Relaxed structures from a DFT study of a free-standing (110) film of 10 cation layers cut from rock salt (Fm-3m) MgO; at -2% biaxial strain, bare

They can include metastable forms, forms that only their symmetry keeps from distorting, and reference structures, such as a clean host or a free molecule. Many lattices were held, and may come from another functional. Learned potentials proposed many of the starting structures, and made any amorphous part.

A bulk crystal (MgO), relaxed in r2SCAN+rVV10 with the lattice of the film's plane held:
{"group": "Immm", "cell": {"a": 2.901, "b": 2.986, "c": 4.103}, "sites": [["Mg", "2a", 0, 0, 0], ["O", "2c", 0, 0, 0.5]]}

A film (10 Mg and 10 O atoms), relaxed in r2SCAN+rVV10:
20
Lattice="2.9014 0 0 0 4.1031 0 0 0 27.4" pbc="T T F"
O 1.449 0 7.011
Mg 1.449 2.052 7.096
Mg 2.899 0 8.412
O 2.899 2.052 8.466
O 1.448 0 9.969
Mg 1.448 2.052 9.987
Mg 2.899 0 11.451
O 2.899 2.052 11.46
O 1.448 0 12.953
Mg 1.448 2.052 12.958
Mg 2.899 0 14.443
O 2.899 2.052 14.447
O 1.448 0 15.94
Mg 1.448 2.052 15.949
Mg 2.899 0 17.413
O 2.899 2.052 17.431
O 1.448 0 18.934
Mg 1.448 2.052 18.988
Mg 2.899 0 20.304
O 2.899 2.052 20.389
